Relaxed point defects in Al2V2O7 (C2/c)

Each is one defect in a periodic cell, named by the atoms that it adds and removes. Nearby atoms may have rearranged, and its site needn't be the most stable one. Unless it was free, the lattice is the bulk crystal's, which may come from another functional.

One V vacancy (Al16O56V15, net moment 11 μB), relaxed in r2SCAN+U:
87
Lattice="-3.5846 0 -9.6559 2.9008 -8.0131 -9.6632 -2.9008 -8.0131 9.6632" pbc="T T T"
O -0.744 -8.335 -18.115
V 0.133 -8.245 -16.444
Al -1.746 -6.616 -14.678
O -0.883 -5.227 -13.728
O -1.238 -10.485 -13.388
O -1.863 -7.766 -13.24
O -2.702 -4.354 -12.055
O 0.546 -8.267 -11.927
V -1.041 -7.897 -11.631
O -0.897 -11.828 -10.662
O -1.664 -9.185 -10.679
O -1.01 -6.456 -10.727
Al 0.124 -5.407 -9.798
Al -3.199 -1.407 -9.83
Al -3.319 -9.112 -9.718
Al -0.935 -10.577 -9.309
O -2.416 -13.878 -8.949
O 0.451 -9.54 -8.863
O 0.998 -6.669 -8.78
O -2.944 -5.488 -8.691
O -2.377 -2.75 -8.73
O -2.337 -9.89 -8.441
O -3.893 -7.94 -8.388
O -0.253 -4.25 -8.423
O -0.41 -12.054 -8.325
V 0.711 -8.22 -7.816
V -2.844 -4.135 -7.689
O -0.969 -7.857 -7.32
O -4.303 -11.858 -7.144
V -2.58 -8.477 -6.944
V 0.679 -4.149 -6.813
V 0.226 -12.234 -6.654
O -1.968 -4.28 -6.067
O 1.5 -8.203 -6.034
O 0.668 -5.591 -5.893
O -2.981 -14.732 -5.773
O -1.491 -12.195 -5.817
O -2.976 -6.862 -5.84
O -2.696 -1.692 -5.843
O 0.364 -10.638 -5.721
O -2.521 -9.602 -5.668
Al -4.607 -6.73 -5.099
Al -1.546 -2.701 -4.962
Al -2.176 -13.438 -4.854
Al -1.289 -10.607 -4.885
Al -2.188 -5.596 -4.807
Al 1.255 -9.433 -4.676
O -3.815 -5.379 -4.054
O -0.693 -1.301 -4.035
O -0.383 -9.321 -3.871
O -0.976 -6.482 -3.872
O -1.113 -14.366 -3.766
O -4.454 -10.375 -3.754
O -5.198 -7.793 -3.659
O -1.69 -3.852 -3.551
O -1.97 -11.551 -3.437
V -3.888 -11.747 -2.987
V -0.993 -7.9 -2.87
V -4.199 -3.967 -2.835
O 0.552 -12.179 -2.664
O -2.625 -8.426 -2.596
V -4.246 -7.896 -1.963
V -0.689 -3.948 -2.033
V -0.974 -11.767 -1.842
O -3.864 -6.367 -1.444
O -3.163 -11.81 -1.178
O -0.258 -7.68 -1.165
O -0.616 -2.471 -1.186
O -1.226 -5.146 -0.99
O -1.145 -13.358 -0.932
O -0.619 -10.395 -0.916
O -4.409 -9.365 -0.81
Al -0.229 -14.608 0.1
Al -3.576 -10.674 0.186
Al -0.683 -6.468 0.152
Al -3.755 -5.406 0.155
O -2.385 -6.563 0.782
O -2.415 -9.633 1.013
V -2.322 -8.128 1.848
O -0.802 -3.835 2.345
O -4.011 -8.049 2.405
O -1.546 -8.302 3.575
O -2.189 -5.716 3.692
O -2.757 -10.8 3.929
Al -1.955 -9.418 4.867
V -3.571 -7.781 6.645
O -2.763 -7.823 8.388
